Relaxed structures from a DFT study of N on Ge's site in Ge (Fd-3m); at the measured lattice

They can include metastable forms, forms that only their symmetry keeps from distorting, and reference structures, such as a clean host or a free molecule. Many lattices were held, and may come from another functional. Learned potentials proposed many of the starting structures, and made any amorphous part.

A supercell with the defect (63 Ge and 1 N atoms, charge +1), relaxed in r2SCAN:
64
Lattice="-11.3141 0.0001 0 -0.0001 11.3155 0 0 0 -11.3156" pbc="T T T"
Ge -10.785 0.529 -10.789
Ge -1.94 9.375 -10.787
Ge -4.967 0.704 -10.606
Ge -7.813 3.501 -10.603
Ge -2.133 3.537 -10.596
Ge -10.61 6.348 -10.606
Ge -4.921 6.393 -10.61
Ge -7.778 9.182 -10.596
Ge -0.671 7.841 -9.254
Ge -3.474 10.644 -9.254
Ge -6.367 2.123 -9.194
Ge -0.74 2.058 -9.248
Ge -9.191 4.948 -9.194
Ge -3.536 4.96 -9.193
Ge -6.354 7.778 -9.193
Ge -9.256 10.575 -9.248
Ge -7.812 0.709 -7.817
Ge -2.124 0.705 -7.762
Ge -10.605 3.503 -7.817
Ge -4.952 3.539 -7.778
Ge -7.775 6.362 -7.778
Ge -2.121 6.393 -7.808
Ge -10.608 9.191 -7.762
Ge -4.922 9.194 -7.808
Ge -9.184 2.13 -6.38
Ge -3.536 2.124 -6.361
Ge -6.359 4.955 -6.369
Ge -0.7 4.951 -6.366
Ge -9.19 7.779 -6.361
Ge -3.536 7.779 -6.374
Ge -6.364 10.615 -6.366
Ge -0.709 10.606 -6.353
Ge -10.598 0.716 -4.964
Ge -7.771 3.544 -4.959
Ge -4.952 6.363 -4.954
Ge -2.133 9.183 -4.951
Ge -4.914 0.709 -4.919
Ge -2.128 3.503 -4.916
Ge -10.605 6.401 -4.919
Ge -7.811 9.187 -4.916
Ge -6.348 2.13 -3.544
Ge -0.676 2.073 -3.488
Ge -3.536 4.949 -3.536
Ge -9.184 4.966 -3.544
Ge -6.365 7.779 -3.536
Ge -0.738 7.834 -3.473
Ge -9.241 10.639 -3.488
Ge -3.481 10.577 -3.473
Ge -7.766 0.717 -2.132
Ge -10.597 3.548 -2.132
Ge -4.913 3.503 -2.124
Ge -2.123 6.349 -2.118
Ge -7.811 6.402 -2.124
Ge -4.965 9.192 -2.119
Ge -1.942 0.531 -1.945
Ge -10.783 9.373 -1.945
Ge -9.242 2.072 -0.739
Ge -3.482 2.059 -0.674
Ge -0.71 4.937 -0.705
Ge -6.363 4.951 -0.714
Ge -9.256 7.833 -0.674
Ge -3.472 7.843 -0.741
Ge -6.377 10.605 -0.705
N -0.705 10.61 -0.71

A supercell with the defect (63 Ge and 1 N atoms, charge +1), relaxed in HSE06:
64
Lattice="-11.3141 0.0001 0 -0.0001 11.3155 0 0 0 -11.3156" pbc="T T T"
Ge -10.795 0.519 -10.798
Ge -1.934 9.381 -10.794
Ge -4.963 0.706 -10.606
Ge -7.815 3.499 -10.603
Ge -2.129 3.54 -10.6
Ge -10.608 6.352 -10.606
Ge -4.921 6.393 -10.609
Ge -7.774 9.186 -10.6
Ge -0.739 2.057 -9.255
Ge -0.672 7.844 -9.258
Ge -9.258 10.577 -9.255
Ge -3.471 10.643 -9.258
Ge -6.366 2.123 -9.194
Ge -9.192 4.948 -9.194
Ge -3.536 4.959 -9.193
Ge -6.356 7.779 -9.193
Ge -7.814 0.708 -7.818
Ge -2.124 0.707 -7.766
Ge -10.606 3.501 -7.818
Ge -4.953 3.538 -7.776
Ge -7.776 6.361 -7.776
Ge -2.122 6.394 -7.808
Ge -10.607 9.191 -7.766
Ge -4.921 9.193 -7.808
Ge -9.186 2.128 -6.378
Ge -3.535 2.123 -6.362
Ge -6.361 4.953 -6.367
Ge -0.701 4.951 -6.366
Ge -9.191 7.779 -6.362
Ge -3.535 7.78 -6.372
Ge -6.364 10.614 -6.366
Ge -0.707 10.608 -6.359
Ge -10.601 0.713 -4.961
Ge -7.774 3.541 -4.955
Ge -4.953 6.362 -4.952
Ge -2.129 9.186 -4.954
Ge -4.913 0.708 -4.917
Ge -2.128 3.501 -4.915
Ge -10.606 6.402 -4.917
Ge -7.813 9.187 -4.915
Ge -6.35 2.128 -3.541
Ge -0.677 2.069 -3.484
Ge -3.535 4.949 -3.536
Ge -9.187 4.964 -3.541
Ge -6.365 7.78 -3.536
Ge -0.738 7.84 -3.472
Ge -9.245 10.638 -3.484
Ge -3.475 10.578 -3.472
Ge -7.768 0.714 -2.128
Ge -10.6 3.546 -2.128
Ge -4.912 3.501 -2.122
Ge -7.813 6.403 -2.122
Ge -2.123 6.353 -2.12
Ge -4.962 9.192 -2.12
Ge -1.935 0.523 -1.937
Ge -10.791 9.38 -1.937
Ge -9.246 2.068 -0.737
Ge -3.475 2.058 -0.675
Ge -0.707 4.944 -0.707
Ge -6.364 4.951 -0.712
Ge -9.256 7.84 -0.675
Ge -3.47 7.845 -0.74
Ge -6.37 10.608 -0.707
N -0.707 10.608 -0.712

A supercell with the defect (63 Ge and 1 N atoms, charge +1), relaxed in PBEsol:
64
Lattice="-11.3141 0.0001 0 -0.0001 11.3155 0 0 0 -11.3156" pbc="T T T"
Ge -10.797 0.517 -10.797
Ge -1.928 9.387 -10.793
Ge -4.965 0.705 -10.607
Ge -7.817 3.497 -10.603
Ge -2.131 3.539 -10.598
Ge -10.609 6.35 -10.607
Ge -4.922 6.393 -10.614
Ge -7.775 9.184 -10.598
Ge -0.738 2.054 -9.257
Ge -0.668 7.848 -9.258
Ge -9.26 10.577 -9.257
Ge -3.467 10.647 -9.258
Ge -6.366 2.122 -9.194
Ge -9.192 4.949 -9.194
Ge -3.537 4.96 -9.194
Ge -6.354 7.778 -9.194
Ge -7.817 0.708 -7.821
Ge -2.123 0.709 -7.762
Ge -10.606 3.498 -7.82
Ge -4.953 3.538 -7.777
Ge -7.776 6.362 -7.777
Ge -2.121 6.394 -7.81
Ge -10.605 9.193 -7.762
Ge -4.921 9.194 -7.81
Ge -9.187 2.127 -6.379
Ge -3.536 2.126 -6.36
Ge -0.7 4.95 -6.369
Ge -6.361 4.953 -6.368
Ge -9.188 7.779 -6.36
Ge -3.535 7.78 -6.373
Ge -6.365 10.615 -6.369
Ge -0.707 10.608 -6.356
Ge -10.601 0.713 -4.959
Ge -7.774 3.541 -4.956
Ge -4.953 6.362 -4.954
Ge -2.13 9.185 -4.953
Ge -4.914 0.708 -4.919
Ge -2.13 3.504 -4.913
Ge -10.606 6.4 -4.919
Ge -7.81 9.185 -4.913
Ge -6.35 2.127 -3.543
Ge -0.683 2.068 -3.483
Ge -9.187 4.964 -3.543
Ge -3.537 4.953 -3.533
Ge -6.362 7.778 -3.533
Ge -0.734 7.84 -3.472
Ge -9.246 10.632 -3.483
Ge -3.474 10.581 -3.472
Ge -7.77 0.714 -2.129
Ge -10.601 3.544 -2.129
Ge -4.911 3.499 -2.122
Ge -7.816 6.403 -2.123
Ge -2.122 6.355 -2.118
Ge -4.96 9.193 -2.118
Ge -1.938 0.524 -1.936
Ge -10.79 9.377 -1.936
Ge -9.247 2.067 -0.732
Ge -3.476 2.057 -0.675
Ge -0.709 4.942 -0.707
Ge -6.365 4.95 -0.714
Ge -9.257 7.839 -0.675
Ge -3.463 7.852 -0.735
Ge -6.373 10.607 -0.707
N -0.705 10.611 -0.715

A supercell with the defect (63 Ge and 1 N atoms, charge +1), relaxed in RPBE:
64
Lattice="-11.3141 0.0001 0 -0.0001 11.3155 0 0 0 -11.3156" pbc="T T T"
Ge -10.788 0.526 -10.791
Ge -1.937 9.378 -10.788
Ge -4.964 0.705 -10.607
Ge -7.815 3.499 -10.604
Ge -2.13 3.539 -10.599
Ge -10.609 6.35 -10.607
Ge -4.921 6.393 -10.614
Ge -7.775 9.185 -10.599
Ge -0.735 2.056 -9.254
Ge -0.674 7.845 -9.257
Ge -9.258 10.58 -9.254
Ge -3.47 10.641 -9.257
Ge -6.365 2.122 -9.193
Ge -9.192 4.949 -9.193
Ge -3.536 4.96 -9.194
Ge -6.355 7.779 -9.194
Ge -7.815 0.706 -7.819
Ge -2.123 0.707 -7.764
Ge -10.608 3.5 -7.819
Ge -4.953 3.539 -7.777
Ge -7.776 6.362 -7.777
Ge -2.119 6.393 -7.809
Ge -10.607 9.192 -7.764
Ge -4.921 9.196 -7.809
Ge -9.187 2.127 -6.378
Ge -3.536 2.124 -6.362
Ge -0.7 4.95 -6.366
Ge -6.362 4.953 -6.367
Ge -9.19 7.778 -6.362
Ge -3.535 7.779 -6.373
Ge -6.365 10.615 -6.366
Ge -0.708 10.607 -6.356
Ge -10.601 0.713 -4.96
Ge -7.774 3.54 -4.955
Ge -4.953 6.362 -4.954
Ge -2.13 9.185 -4.953
Ge -4.913 0.706 -4.917
Ge -2.128 3.503 -4.914
Ge -10.608 6.402 -4.917
Ge -7.812 9.187 -4.914
Ge -6.35 2.127 -3.542
Ge -0.683 2.069 -3.484
Ge -9.187 4.964 -3.542
Ge -3.537 4.951 -3.535
Ge -6.364 7.778 -3.535
Ge -0.733 7.84 -3.472
Ge -9.245 10.632 -3.484
Ge -3.475 10.582 -3.472
Ge -7.769 0.714 -2.129
Ge -10.6 3.545 -2.129
Ge -4.911 3.5 -2.121
Ge -7.814 6.403 -2.121
Ge -2.122 6.353 -2.119
Ge -4.962 9.193 -2.119
Ge -1.941 0.529 -1.942
Ge -10.785 9.375 -1.942
Ge -9.246 2.068 -0.732
Ge -3.476 2.057 -0.679
Ge -0.708 4.942 -0.707
Ge -6.364 4.95 -0.713
Ge -9.257 7.839 -0.679
Ge -3.467 7.847 -0.735
Ge -6.373 10.607 -0.707
N -0.705 10.61 -0.709
